Tetragonal CaLuS2 from first principles

CaLuS2 was built from CaYS2 (P4/mmm; itself a constructed crystal) by replacing Y by Lu.

r2SCAN: meta-GGA DFT (our DFT code), gave the structure
PBEsol: plane-wave DFT (our DFT code), relaxed for itself

Computing times, on virtual CPUs of a shared AMD EPYC server
Method | k-points | One run
r2SCAN (our DFT code) | 10×10×7 | 44 s on 1 CPU
PBEsol (our DFT code) | 10×10×7 | 29 s on 1 CPU
TM (VASP) | 10×10×7 | not given
LAK (VASP) | 10×10×7 | not given
HSE06 (our DFT code) | 8×8×6 | 63 s on 2 CPUs
HSE12s (our DFT code) | 8×8×6 | 64 s on 2 CPUs
One run is the wall time to compute the 4-atom cell from scratch, at fixed geometry with those k-points, plus any analysis of its bands, orbitals and charges, which differs between methods.

The formation energy's elemental references include the S8 molecule. The plasma energy is the unscreened one, from the bands' slopes on the Fermi surface, which was sampled on a fine grid of its own, and not on the k-mesh. It is not the plasmon's energy, which is shifted by transitions between bands. Among metals that have been measured, Drude fits to optical data mostly come within 10% of such values for simple and noble metals. They are up to about 40% lower for transition metals and their compounds, and lower still for strongly correlated ones. The mean over directions is a root mean square. The resistivity is only the part that phonons cause in a perfect, ordered crystal, by the Boltzmann equation with harmonic phonons and no thermal expansion. In tests, half of 74 compounds measured 1.1 to 2 times r2SCAN's value, or 1.2 to 2.1 times PBEsol's, in part from their defects. A quarter measured more, carbides often several times as much, and a few about a third less than was computed. The mean over directions is the inverse of the mean conductivity, and is near a polycrystal's value.

The crystal is tetragonal (P4/mmm). Its primitive cell in POSCAR format:
CaLuS2
1.0
3.8849 0 0
0 3.8849 0
0 0 5.4941
S Ca Lu
2 1 1
Direct
0 0 0.5
0.5 0.5 0
0 0 0
0.5 0.5 0.5

Formation energy (eV/atom): r2SCAN gives −2.257, PBEsol gives −2.070
Volume per atom (Å³): r2SCAN gives 20.73, PBEsol gives 20.05
Resistivity from phonons at 300 K (mean over directions), in μΩ cm: r2SCAN gives 19.6, PBEsol gives 16.7
Drude plasma energy (mean over directions), in eV: r2SCAN gives 5.19, PBEsol gives 5.24

It has no band gap in r2SCAN. It has none in HSE06 or HSE12s either.

At 0 K, r2SCAN finds no imaginary vibration in a supercell of 72 atoms.